Relaxed surfaces of Li4Sn (P213)

Miller indices refer to the conventional cell with roughly a = 7.2 Å. A slab's termination, or an adsorbate's site, needn't be the most stable one. Unless it was free, the lattice is the bulk crystal's, which may come from another functional.

A (111) slab (48 Li and 12 Sn atoms), relaxed in r2SCAN+rVV10 with the first 20 atoms held:
60
Lattice="10.2086 0 0 5.1043 8.8409 0 0 0 26.0029" pbc="T T F"
Li 10.81 2.6 11.308
Li 7.055 7.02 11.308
Li 12.761 8.062 11.308
Sn 0 0 11.998
Li 2.909 0.902 12.145
Li 7.973 2.069 12.145
Li 4.431 5.871 12.145
Li 5.104 2.947 12.29
Sn 5.591 0.281 12.794
Sn 2.552 3.858 12.794
Sn 7.169 4.702 12.794
Li 9.852 4.297 13.595
Li 11.77 6.383 13.595
Li 9.004 7.002 13.595
Li 8.33 0.059 14.112
Li 0.99 1.597 14.112
Li 5.992 7.185 14.112
Li 3.757 1.803 14.695
Li 6.768 2.352 14.695
Li 4.787 4.686 14.695
Li 7.018 1.042 7.037
Li 2.498 2.242 7.037
Li 5.797 5.556 7.037
Sn 5.104 2.947 7.842
Li 8.04 3.885 7.807
Li 13.032 5.021 7.807
Li 9.553 8.776 7.807
Li 10.209 5.894 7.926
Sn 10.712 3.233 8.678
Sn 7.652 6.788 8.678
Sn 12.262 7.661 8.678
Li 1.599 0.504 9.336
Li 8.973 1.133 9.336
Li 4.741 7.204 9.336
Li 5.973 1.264 9.898
Li 3.212 3.036 9.898
Li 6.128 4.541 9.898
Li 8.871 4.734 10.438
Li 11.882 5.315 10.438
Li 9.873 7.633 10.438
Li 12.129 4.026 15.414
Li 7.631 5.165 15.414
Li 10.866 8.491 15.414
Sn 10.209 5.894 16.165
Li 9.491 2.918 16.267
Li 13.144 6.76 16.267
Li 7.99 8.003 16.267
Li 0 0 16.438
Sn 7.57 0.836 17.201
Sn 2.043 1.867 17.201
Sn 5.7 6.138 17.201
Li 4.712 1.261 17.619
Li 6.76 3.45 17.619
Li 3.84 4.129 17.619
Li 11.258 4.337 18.131
Li 8.336 5.763 18.131
Li 11.032 7.581 18.131
Li 9.737 1.748 18.696
Li 14.035 7.558 18.696
Li 6.854 8.376 18.696

A (100) slab (32 Li and 8 Sn atoms), relaxed in r2SCAN+rVV10:
40
Lattice="7.2185 0 0 0 7.2185 0 0 0 27.9661" pbc="T T F"
Li 2.031 1.663 7.194
Li 5.838 1.413 7.27
Li 5.126 4.536 7.522
Li 1.87 5.189 7.707
Sn 3.826 7.059 8.244
Sn 0.214 3.186 8.773
Li 6.429 5.958 9.221
Li 1.45 0.493 9.656
Li 3.176 2.839 9.713
Li 5.689 1.291 10.006
Li 1.419 4.924 10.713
Li 4.087 6.083 10.813
Li 5.828 4.008 11.223
Li 0.961 2.137 11.695
Sn 6.899 6.814 11.885
Sn 3.273 3.809 12.479
Li 4.503 1.291 12.661
Li 2.197 6.626 13.134
Li 0.493 4.452 13.586
Li 5 5.717 13.57
Li 6.726 0.842 14.38
Li 2.219 2.108 14.396
Li 5.021 3.017 14.832
Li 2.716 4.9 15.305
Sn 3.946 0.199 15.487
Sn 0.319 3.205 16.082
Li 6.257 5.747 16.272
Li 1.39 0.399 16.743
Li 3.131 2.474 17.154
Li 5.8 1.314 17.253
Li 1.529 4.9 17.96
Li 5.768 4.103 18.31
Li 4.043 6.448 18.253
Li 0.79 2.349 18.745
Sn 7.004 6.795 19.193
Sn 3.392 3.45 19.722
Li 5.349 1.579 20.259
Li 2.093 0.926 20.444
Li 1.381 5.022 20.696
Li 5.187 5.273 20.772

A (110) slab (32 Li and 8 Sn atoms), relaxed in r2SCAN+rVV10:
40
Lattice="7.2185 0 0 0 10.2086 0 0 0 24.346" pbc="T T F"
Li 3.851 0.412 7.081
Li 6.097 6.39 7.75
Li 1.712 4.482 8.137
Li 5.745 3.266 8.179
Li 6.629 9.33 8.21
Sn 3.993 8.083 8.351
Sn 3.306 2.446 8.9
Li 2.242 10.091 9.082
Li 4.127 5.408 9.303
Li 1.517 7.304 9.332
Li 5.001 0.314 9.901
Li 0.585 2.087 9.871
Sn 7.015 5.004 10.169
Li 5.88 7.584 10.336
Li 5.055 3.141 10.907
Sn 0.351 9.656 10.951
Li 2.256 4.032 11.149
Li 3.206 8.526 11.365
Li 2.714 1.319 11.607
Li 0.919 6.948 12.059
Li 4.528 5.812 12.287
Li 6.323 1.233 12.739
Li 6.815 4.235 12.981
Li 5.866 8.729 13.197
Sn 3.961 3.105 13.394
Li 1.446 9.62 13.439
Li 2.271 5.177 14.01
Sn 3.406 7.757 14.177
Li 1.392 2.238 14.444
Li 4.195 0.465 14.475
Li 5.126 5.456 15.014
Li 0.518 7.353 15.043
Li 5.852 2.67 15.264
Sn 6.915 0.106 15.446
Sn 0.384 4.677 15.995
Li 3.02 3.431 16.136
Li 5.321 8.279 16.209
Li 2.136 9.495 16.167
Li 2.488 6.371 16.596
Li 0.242 2.14 17.265

A (221) slab (80 Li and 20 Sn atoms), relaxed in r2SCAN+rVV10 with the first 40 atoms held:
100
Lattice="10.2086 0 0 5.1043 15.3128 0 0 0 27.4657" pbc="T T F"
Li 4.747 9.511 11.37
Sn 10.696 5.429 11.692
Li 4.431 2.124 11.952
Li 5.706 14.061 12.037
Li 9.892 10.185 12.323
Li 6.095 7.054 12.602
Sn 7.169 1.176 12.895
Li 10.209 14.663 12.887
Li 9.004 3.607 13.04
Li 3.226 5.574 13.021
Li 11.873 7.939 12.958
Li 12.761 10.81 12.956
Li 13.078 13.778 12.987
Sn 2.552 0.364 13.125
Li 8.861 7.411 13.107
Li 1.562 3.012 13.208
Li 7.055 9.808 13.24
Li 8.013 12.655 13.305
Sn 5.104 11.748 13.409
Li 5.992 3.923 13.488
Li 9.852 1.004 13.776
Sn 10.696 12.235 14.098
Li 10.81 5.554 14.443
Li 4.431 8.93 14.359
Li 4.787 1.678 14.729
Li 6.095 13.86 15.009
Li 5.104 6.155 15.293
Sn 7.169 7.981 15.301
Li 7.656 2.303 15.363
Li 7.973 5.271 15.393
Li 9.004 10.412 15.446
Li 13.434 12.38 15.427
Li 11.873 14.745 15.364
Sn 2.552 7.169 15.531
Li 8.861 14.217 15.513
Li 1.951 1.301 15.646
Li 11.77 9.817 15.614
Li 2.909 4.148 15.711
Sn 10.209 3.24 15.815
Li 5.992 10.729 15.894
Li 9.675 3.151 6.867
Li 5.838 0.327 7.063
Li 2.803 0.061 7.967
Li 10.256 0.822 8.02
Li 7.626 12.487 8.041
Sn 2.003 2.843 8.095
Li 3.767 4.943 8.28
Li 13.181 14.269 8.322
Sn 7.67 1.926 8.368
Li 12.162 11.376 8.384
Li 6.867 4.478 8.557
Sn 10.231 13.412 8.592
Li 11.01 5.332 8.822
Li 4.722 2.438 8.87
Li 9.579 10.533 9.432
Sn 5.642 13.846 9.361
Li 5.706 7.483 9.602
Li 9.829 3.215 9.876
Li 6.15 0.167 10.169
Li 10.205 7.892 10.433
Li 1.683 1.06 10.48
Li 8.337 14.062 10.55
Li 8.873 0.475 10.641
Li 2.553 3.926 10.597
Li 2.849 6.971 10.575
Sn 12.3 9.669 10.552
Li 14.091 12.088 10.586
Li 6.705 11.495 10.731
Li 7.037 2.959 10.844
Li 8.039 5.953 10.826
Sn 7.666 8.874 10.808
Sn 5.144 5.02 10.897
Li 11.097 12.378 11.048
Li 9.807 7.853 16.29
Sn 5.678 3.746 16.748
Li 9.521 0.434 16.773
Li 10.895 12.341 16.786
Li 4.808 8.532 17.123
Li 11.022 5.452 17.203
Li 6.798 6.322 17.636
Li 5.111 12.974 17.632
Li 7.647 9.132 17.675
Li 8.042 12.012 17.749
Li 3.848 1.941 17.755
Li 8.335 3.664 17.757
Li 3.833 5.574 17.791
Li 6.742 1.306 17.937
Sn 7.173 14.953 17.919
Li 13.151 10.941 18.044
Li 1.063 2.301 18.144
Li 12.193 8.235 18.171
Sn 10.221 10.064 18.152
Sn 12.68 14.01 18.201
Li 9.828 14.451 18.466
Sn 5.648 10.535 18.935
Li 14.902 15.211 19.405
Li 11.039 12.128 19.63
Li 6.889 12.946 19.894
Li 8.2 10.008 20.075
Li 14.098 12.292 20.133

A (111) slab (96 Li and 24 Sn atoms), relaxed in r2SCAN+rVV10 with the first 46 atoms held:
120
Lattice="10.2086 0 0 0 17.6817 0 0 0 26.7829" pbc="T T F"
Li 5.421 1.208 11.308
Li 3.44 3.542 11.308
Li 6.452 4.091 11.308
Li 0.317 10.049 11.308
Li 8.544 12.383 11.308
Li 1.347 12.932 11.308
Li 2.552 0.779 12.088
Li 8.258 1.821 12.088
Li 4.503 6.241 12.088
Li 7.656 9.62 12.088
Li 3.153 10.662 12.088
Li 9.607 15.082 12.088
Sn 0 0 12.778
Sn 5.104 8.841 12.778
Li 0.674 2.97 12.925
Li 7.34 6.772 12.925
Li 2.195 7.939 12.925
Li 5.778 11.811 12.925
Li 2.235 15.613 12.925
Li 7.3 16.78 12.925
Li 0 5.894 13.07
Li 5.104 14.735 13.07
Sn 8.144 4.139 13.574
Sn 2.552 4.983 13.574
Sn 9.721 8.56 13.574
Sn 3.039 12.98 13.574
Sn 7.656 13.824 13.574
Sn 4.617 17.4 13.574
Li 6.309 1.839 14.375
Li 3.543 2.457 14.375
Li 5.461 4.544 14.375
Li 1.205 10.68 14.375
Li 8.647 11.298 14.375
Li 0.357 13.385 14.375
Li 9.321 1.656 14.892
Li 4.114 7.244 14.892
Li 6.983 8.782 14.892
Li 4.216 10.497 14.892
Li 9.218 16.085 14.892
Li 1.878 17.623 14.892
Li 0.317 4.155 15.475
Li 8.544 6.489 15.475
Li 1.347 7.038 15.475
Li 5.421 12.996 15.475
Li 3.44 15.33 15.475
Li 6.452 15.879 15.475
Li 8.549 0.654 7.339
Li 1.43 1.151 7.342
Li 0.283 15.888 7.322
Li 8.31 7.843 7.836
Li 9.476 3.526 7.872
Li 2.626 6.648 7.87
Li 4.414 12.042 7.859
Li 7.538 15.287 7.868
Li 3.369 16.528 7.89
Li 5.099 2.973 8.639
Li 7.343 12.592 8.649
Li 5.771 0.028 8.688
Li 2.277 3.901 8.685
Li 7.241 5.051 8.655
Sn 0.016 5.972 8.673
Li 0.661 8.909 8.658
Li 10.199 11.771 8.671
Li 2.211 13.727 8.676
Sn 5.081 14.641 8.717
Sn 3.103 1.15 9.436
Sn 7.664 2.094 9.423
Sn 9.672 14.432 9.414
Sn 4.585 5.583 9.489
Sn 8.157 10.036 9.475
Sn 2.519 10.904 9.487
Li 0.362 1.647 10.126
Li 1.243 16.554 10.123
Li 8.629 17.165 10.121
Li 6.306 7.716 10.163
Li 3.511 8.364 10.192
Li 5.466 10.45 10.19
Li 9.184 4.352 10.726
Li 1.896 5.838 10.737
Li 9.336 7.628 10.736
Li 6.996 14.596 10.743
Li 4.24 16.375 10.745
Li 4.053 13.093 10.759
Li 4.439 0.383 16.206
Li 7.648 3.772 16.223
Li 3.209 4.8 16.177
Li 9.637 9.207 16.198
Li 2.525 12.489 16.183
Li 8.259 13.568 16.229
Li 2.18 2.104 17.049
Sn 5.094 2.969 16.989
Li 0.693 14.741 17.04
Li 7.295 0.878 17.081
Sn 0.017 11.76 17.058
Li 10.199 0.012 17.212
Li 5.755 6.14 17.226
Li 2.465 9.625 17.161
Li 7.134 10.746 17.211
Sn 2.97 6.986 17.771
Sn 7.79 7.908 17.766
Sn 4.578 11.645 17.772
Sn 9.625 2.705 17.958
Sn 8.147 15.832 17.952
Sn 2.623 16.838 17.957
Li 0.404 7.671 18.348
Li 1.291 4.764 18.354
Li 8.644 5.434 18.371
Li 5.119 8.836 18.415
Li 6.368 13.544 18.375
Li 3.36 14.155 18.372
Li 5.447 16.336 18.366
Li 4.307 1.228 18.887
Li 7.016 3.144 18.891
Li 4.154 4.784 18.923
Li 9.157 13.367 18.919
Li 9.041 10.057 18.961
Li 2.059 11.587 18.96
Li 8.452 0.486 19.441
Li 1.282 1.278 19.435
Li 0.449 15.95 19.425

A (311) slab (80 Li and 20 Sn atoms), relaxed in r2SCAN+rVV10 with the first 35 atoms held:
100
Lattice="10.2086 0 0 5.1043 16.929 0 0 0 24.7868" pbc="T T F"
Li 10.81 5.975 10.467
Li 12.159 14.439 10.467
Sn 5.591 3.225 10.619
Sn 12.274 11.689 10.619
Li 9.535 13.026 10.63
Li 0.888 0.889 10.813
Li 8.861 8.23 10.847
Li 7.973 5.1 10.935
Li 7.656 15.346 10.98
Li 11.873 8.708 11.117
Li 4.747 10.942 11.117
Li 5.104 5.793 11.493
Li 8.33 2.382 11.658
Sn 10.209 15.684 11.965
Li 6.666 12.759 12.145
Li 9.892 10.739 12.266
Li 11.199 3.721 12.415
Sn 2.552 6.338 12.38
Li 14.108 13.297 12.449
Li 13.118 16.396 12.537
Li 5.706 1.358 12.644
Li 7.055 9.822 12.644
Sn 7.169 7.072 12.796
Li 4.431 8.409 12.807
Sn 5.591 15.537 12.796
Li 3.757 3.613 13.024
Li 11.097 13.201 12.989
Li 2.869 0.483 13.111
Li 12.761 10.729 13.157
Li 6.768 4.091 13.294
Li 9.852 6.325 13.294
Li 10.209 1.176 13.669
Li 8.33 14.694 13.834
Sn 5.104 11.067 14.141
Li 11.77 8.142 14.321
Li 2.677 7.439 6.81
Li 5.095 15.367 6.915
Li 10.115 16.669 6.986
Sn 5.237 7.774 7.833
Li 10.69 5.2 7.893
Li 8.077 9.281 7.89
Li 11.588 13.063 8.005
Sn 12.763 15.618 8.038
Li 7.981 6.665 8.115
Li 2.029 2.061 8.225
Li 9.651 0.787 8.291
Li 5.585 10.393 8.344
Sn 7.343 16.288 8.359
Sn 10.602 7.902 8.452
Li 5.255 5.153 8.567
Li 12.941 9.677 8.6
Li 7.314 13.447 8.635
Li 7.646 2.87 8.826
Li 14.122 13.077 9.038
Li 9.899 15.376 9.189
Li 10.169 10.473 9.272
Li 3.119 7.039 9.562
Sn 10.218 3.287 9.813
Li 6.692 0.405 10.007
Li 4.875 15.483 10.004
Li 3.938 0.946 10.205
Sn 7.559 11.083 10.156
Li 2.85 4.124 10.332
Li 6.234 8.287 10.303
Li 4.736 6.176 14.324
Sn 7.642 1.74 14.723
Li 8.948 8.602 14.693
Li 11.075 16.128 14.666
Li 7.94 11.774 14.806
Li 5.691 13.728 14.8
Li 2.072 5.176 14.877
Li 13.89 15.863 15.026
Li 9.623 3.793 15.053
Li 4.912 2.016 15.246
Sn 10.754 10.856 15.154
Li 13.173 12.701 15.229
Li 7.575 6.175 15.271
Li 6.013 8.572 15.346
Li 6.579 16.282 15.26
Sn 2.124 2.238 15.365
Li 10.348 13.622 15.73
Li 3.308 9.793 15.81
Sn 10.158 6.36 16.302
Li 9.865 1.319 16.473
Li 7.04 3.883 16.652
Li 5.682 11.984 16.794
Sn 7.717 14.155 16.767
Li 3.861 3.961 16.871
Sn 5.314 6.184 16.996
Li 10.49 8.892 17.027
Li 3.12 0.09 17.074
Li 7.113 0.381 17.092
Sn 12.635 14.669 17.128
Li 2.654 6.753 17.268
Li 8.957 11.764 17.311
Li 11.181 4.081 17.366
Li 11.996 12.043 17.573
Li 5.136 14.856 17.715
Li 7.897 6.686 17.914
Li 10.084 14.751 18.199

A (201) slab (64 Li and 16 Sn atoms), relaxed in r2SCAN+rVV10:
80
Lattice="7.2185 0 0 0 16.1412 0 0 0 26.8126" pbc="T T F"
Li 0.677 5.126 6.968
Li 3.864 13.804 7.075
Li 1.529 1.822 7.164
Li 5.858 0.633 7.37
Li 4.334 2.872 7.744
Li 2.045 9.965 7.721
Sn 0.419 7.662 8.05
Li 5.733 9.666 8.102
Sn 3.321 0.156 8.244
Li 3.174 7.298 8.591
Li 6.592 12.68 8.612
Li 5.788 5.719 8.653
Sn 6.946 3.067 8.788
Sn 3.908 11.708 8.983
Li 2.137 13.888 9.102
Li 0.61 0.135 9.41
Li 1.324 5.419 9.71
Li 5 14.486 9.763
Li 2.281 2.35 9.987
Li 5.117 1.317 10.067
Li 1.34 11.23 10.37
Li 4.552 4.154 10.511
Li 6.015 7.689 10.476
Li 1.456 8.389 10.509
Li 4.143 9.563 10.845
Sn 0.3 14.043 11.1
Li 5.798 11.816 11.184
Li 2.787 15.973 11.246
Sn 3.5 6.613 11.335
Li 3.165 12.968 11.646
Li 6.876 3.102 11.699
Li 6.334 0.089 12.434
Li 2.375 4.26 12.363
Sn 6.978 9.578 12.375
Sn 4.069 2.077 12.486
Li 0.524 6.601 12.559
Li 1.03 11.886 13.111
Li 5.148 4.827 13.182
Li 5.049 7.869 13.262
Li 2.247 8.922 13.305
Li 5.856 13.676 13.507
Li 1.539 1.629 13.631
Li 1.439 14.729 13.55
Li 4.639 10.712 13.701
Sn 0.46 4.379 14.326
Li 4.133 15.996 14.254
Li 5.985 2.197 14.45
Li 2.725 6.368 14.379
Sn 3.368 13.02 14.438
Li 3.267 3.354 15.114
Li 6.774 9.629 15.167
Sn 7.109 15.984 15.478
Li 6.396 6.625 15.567
Li 2.188 10.781 15.628
Sn 3.909 8.554 15.712
Li 0.534 13.034 15.968
Li 0.943 2.302 16.301
Li 5.066 14.209 16.303
Li 2.406 14.909 16.336
Li 4.949 11.368 16.443
Li 1.508 5.139 16.745
Li 5.89 4.107 16.826
Li 1.391 8.111 17.05
Li 4.933 1.037 17.103
Li 4.219 6.321 17.403
Li 5.746 8.709 17.711
Sn 0.299 10.89 17.83
Sn 3.337 3.39 18.025
Li 2.179 0.738 18.159
Li 2.983 9.918 18.201
Li 6.784 15.3 18.221
Sn 6.931 6.301 18.569
Li 2.123 12.931 18.711
Sn 4.029 14.936 18.763
Li 0.725 3.585 19.069
Li 5.654 12.633 19.092
Li 2.248 5.823 19.443
Li 5.138 4.634 19.648
Li 0.255 8.793 19.738
Li 4.286 1.33 19.845

A (211) slab (64 Li and 16 Sn atoms), relaxed in r2SCAN+rVV10 with the first 31 atoms held:
80
Lattice="10.2086 0 0 0 12.5029 0 0 0 27.0701" pbc="T T F"
Li 7.055 11.215 11.337
Li 8.33 3.718 11.661
Sn 2.552 7.739 11.684
Li 4.431 9.853 11.743
Li 2.552 12.197 11.684
Sn 7.169 8.534 11.965
Li 0.99 5.168 12.174
Sn 5.104 0.199 12.595
Li 9.852 7.885 12.586
Li 5.706 2.88 12.81
Li 3.757 5.168 12.792
Li 8.013 1 13.034
Li 6.768 5.685 12.975
Li 1.562 9.853 13.281
Sn 0.487 0.199 13.439
Li 2.869 2.1 13.423
Li 9.004 10.435 13.487
Li 4.787 7.885 13.753
Li 0 2.88 13.852
Li 5.992 10.435 14.036
Li 1.951 7.048 14.284
Sn 7.656 3.571 14.631
Li 7.656 8.03 14.631
Li 3.226 12.053 14.608
Li 9.535 5.685 14.69
Sn 2.065 4.367 14.912
Li 6.095 1 15.121
Li 4.747 3.718 15.533
Sn 0 8.534 15.542
Li 8.861 1 15.739
Li 0.601 11.215 15.757
Li 8.349 9.846 6.847
Li 2.443 10.722 7.187
Li 10.204 6.027 7.461
Sn 0.526 8.703 7.642
Li 10.168 11.395 7.993
Li 1.938 2.821 8.249
Li 9.53 1.509 8.636
Li 7.511 3.751 8.711
Li 2.895 7.741 8.671
Sn 7.571 11.893 8.731
Sn 2.041 0.251 9.102
Li 4.746 12.12 9.141
Li 6.258 9.453 9.326
Sn 10.162 4.282 9.658
Li 8.927 9.413 9.806
Li 0.504 7.056 9.926
Li 1.783 9.937 9.919
Li 2.853 5.09 10.052
Li 7.861 6.26 10.22
Li 6.67 1.484 10.346
Li 3.882 2.084 10.481
Sn 5.559 4.335 10.551
Li 9.886 12.049 10.765
Li 5.089 6.997 10.894
Li 0.864 2.038 11.05
Li 1.722 1.476 15.945
Li 2.863 9.28 16.021
Li 8.059 10.406 16.34
Li 6.672 5.493 16.427
Li 9.835 3.709 16.516
Li 3.912 6.134 16.59
Sn 5.663 8.365 16.682
Li 5.149 11.167 16.734
Li 1.081 6.422 16.874
Li 7.11 2.796 17.2
Li 8.363 7.618 17.33
Li 4.609 1.388 17.43
Li 2.513 3.843 17.46
Sn 2.54 11.895 17.863
Sn 7.327 0.094 17.976
Li 0.577 9.781 18.036
Li 10.061 0.247 18.465
Sn 4.895 3.967 18.511
Li 3.739 9.385 18.556
Li 6.945 9.951 18.743
Li 5.532 6.561 18.913
Li 2.945 1.925 19.428
Li 4.93 12.111 19.397
Li 6.623 2.217 19.75

A (320) slab (96 Li and 24 Sn atoms), relaxed in r2SCAN+rVV10:
120
Lattice="7.2185 0 0 0 26.0268 0 0 0 27.5263" pbc="T T F"
Li 1.836 19.549 7.112
Li 5.702 22.759 7.248
Li 6.059 25.906 7.437
Li 1.64 23.78 7.46
Li 3.833 4.179 7.595
Sn 3.303 21.714 7.852
Li 5.336 19.719 7.977
Sn 3.975 1.456 8.324
Li 6.6 2.675 8.454
Li 4.079 24.614 8.738
Li 0.604 21.344 8.844
Li 1.492 0.44 9.098
Sn 0.339 18.5 9.162
Li 5.745 6.715 9.259
Li 2.194 3.259 9.437
Li 3.208 17.627 9.399
Li 1.666 7.909 9.456
Li 6.084 9.877 9.457
Li 4.053 14.163 9.588
Sn 6.974 24.086 9.56
Li 1.133 15.897 9.653
Sn 3.29 5.805 9.799
Li 5.064 22.044 9.922
Li 5.827 0.54 10.211
Li 2.745 20.211 10.217
Li 4.97 3.516 10.329
Sn 4.007 11.457 10.38
Li 2.249 22.924 10.376
Li 6.642 12.638 10.473
Li 0.569 5.25 10.702
Li 4.101 8.613 10.762
Li 5.796 16.988 10.986
Sn 0.307 2.478 11.23
Li 1.519 10.484 11.164
Li 3.16 1.271 11.266
Li 6.299 19.788 11.337
Li 2.231 13.315 11.386
Sn 7.001 8.058 11.563
Sn 3.28 15.903 11.653
Li 1.352 17.959 11.67
Li 4.532 24.389 11.701
Li 0.965 25.599 11.746
Li 5.057 6.051 11.894
Li 2.704 4.111 12.226
Li 5.879 10.556 12.232
Li 6.807 22.704 12.163
Li 2.247 6.877 12.308
Li 5.001 13.547 12.361
Sn 4.004 21.505 12.404
Li 0.458 15.317 12.712
Li 4.117 18.691 12.714
Li 5.773 1.05 13.162
Sn 0.365 12.495 13.187
Li 1.474 20.53 13.159
Li 6.28 3.802 13.36
Li 3.198 11.316 13.381
Li 2.288 23.401 13.365
Li 1.37 1.883 13.681
Sn 3.283 25.944 13.714
Li 4.534 8.419 13.754
Li 0.925 9.599 13.772
Li 4.979 16.135 13.845
Sn 6.892 18.102 13.813
Li 6.807 6.703 14.145
Li 2.67 14.217 14.166
Li 5.897 20.644 14.162
Sn 3.974 5.523 14.339
Li 2.163 16.969 14.364
Li 5.083 23.516 14.367
Li 4.067 2.702 14.815
Li 0.507 25.354 14.812
Sn 0.395 22.541 15.122
Li 1.392 4.471 15.165
Li 5.857 11.142 15.218
Li 2.27 7.462 15.294
Li 6.313 13.907 15.3
Li 3.198 21.341 15.363
Li 1.447 11.968 15.632
Li 4.574 18.446 15.78
Li 0.923 19.656 15.826
Li 4.961 0.059 15.856
Sn 6.89 2.115 15.873
Sn 3.392 9.961 15.963
Li 5.84 4.704 16.14
Li 2.689 24.257 16.19
Sn 3.917 15.54 16.296
Li 6.769 16.747 16.26
Li 5.128 7.534 16.363
Li 2.187 1.03 16.54
Li 0.491 9.405 16.765
Li 4.178 12.769 16.825
Li 3.032 5.381 17.053
Sn 0.398 6.561 17.146
Li 1.36 14.502 17.197
Li 5.858 21.122 17.15
Li 2.217 17.479 17.315
Li 6.354 23.834 17.309
Li 1.455 22.001 17.604
Sn 6.899 12.214 17.727
Li 4.742 2.122 17.873
Li 0.443 3.855 17.938
Sn 3.365 19.96 17.966
Li 6.817 0.392 18.127
Li 2.475 8.142 18.069
Li 5.275 10.11 18.071
Li 5.804 14.759 18.09
Li 2.136 11.303 18.268
Li 5.101 17.579 18.429
Sn 3.948 25.546 18.365
Li 4.213 22.701 18.683
Li 0.47 19.431 18.788
Li 2.99 15.344 19.072
Sn 0.366 16.563 19.202
Li 1.727 24.327 19.549
Sn 6.913 22.332 19.674
Li 0.224 13.84 19.931
Li 2.45 18.14 20.09
Li 5.25 20.265 20.066
Li 2.093 21.286 20.278
Li 5.445 24.497 20.414

A (210) slab (64 Li and 16 Sn atoms), relaxed in r2SCAN+rVV10:
80
Lattice="7.2185 0 0 0 16.1412 0 0 0 27.6661" pbc="T T F"
Li 1.824 15.305 6.948
Li 5.7 2.324 7.46
Li 1.618 3.3 7.791
Li 5.321 15.359 7.829
Sn 3.297 1.227 7.939
Li 6.063 5.431 8.039
Li 4.039 9.695 8.717
Li 0.595 0.731 8.886
Sn 0.328 14.017 8.858
Li 1.093 11.349 9.029
Li 3.171 13.103 8.992
Sn 4.005 6.923 9.13
Li 4.073 4.001 9.162
Li 6.627 8.038 9.399
Li 1.509 5.797 9.751
Sn 6.971 3.375 9.913
Li 5.062 1.298 10.028
Li 2.739 15.582 10.101
Li 2.201 8.606 10.388
Li 5.779 12.28 10.474
Li 2.247 2.116 10.586
Li 5.835 5.745 10.896
Sn 3.26 11.133 11.015
Li 6.285 15.021 11.166
Li 1.337 13.163 11.278
Li 4.989 8.732 11.359
Li 3.158 6.401 12.007
Li 0.448 10.412 11.991
Li 4.529 3.406 12.073
Sn 0.324 7.58 12.098
Li 6.805 1.681 12.33
Li 0.974 4.612 12.265
Sn 4.003 0.458 12.423
Li 4.104 13.764 12.398
Li 1.468 15.541 13.051
Li 4.985 11.071 13.195
Li 2.673 9.106 13.278
Sn 6.884 13.041 13.427
Li 2.287 2.224 13.605
Li 2.167 11.832 13.8
Li 5.777 5.923 13.866
Li 5.896 15.531 14.061
Sn 3.275 4.714 14.239
Li 6.282 8.65 14.388
Li 1.375 6.684 14.471
Li 5.077 2.215 14.615
Sn 0.394 1.157 15.243
Li 0.495 3.991 15.268
Li 3.195 16.075 15.336
Li 4.583 13.144 15.402
Sn 3.934 10.175 15.569
Li 0.92 14.349 15.593
Li 4.057 7.343 15.675
Li 6.767 11.354 15.659
Li 1.38 9.023 16.307
Li 4.946 4.592 16.388
Li 2.675 2.734 16.5
Sn 6.869 6.622 16.651
Li 2.225 12.01 16.77
Li 5.856 15.639 17.08
Li 2.17 5.475 17.192
Li 5.811 9.149 17.278
Li 1.453 0.317 17.638
Li 6.348 2.174 17.565
Sn 3.362 14.38 17.753
Li 5.119 11.959 17.915
Li 3.018 9.717 18.267
Sn 0.396 10.832 18.536
Li 0.464 13.755 18.504
Li 4.703 6.407 18.637
Li 6.78 4.652 18.674
Li 4.204 0.883 18.78
Sn 3.938 3.738 18.808
Li 0.43 8.06 18.949
Li 2.454 12.324 19.627
Sn 6.906 0.387 19.727
Li 1.712 2.396 19.837
Li 5.228 14.455 19.875
Li 2.091 15.431 20.206
Li 5.433 2.45 20.718
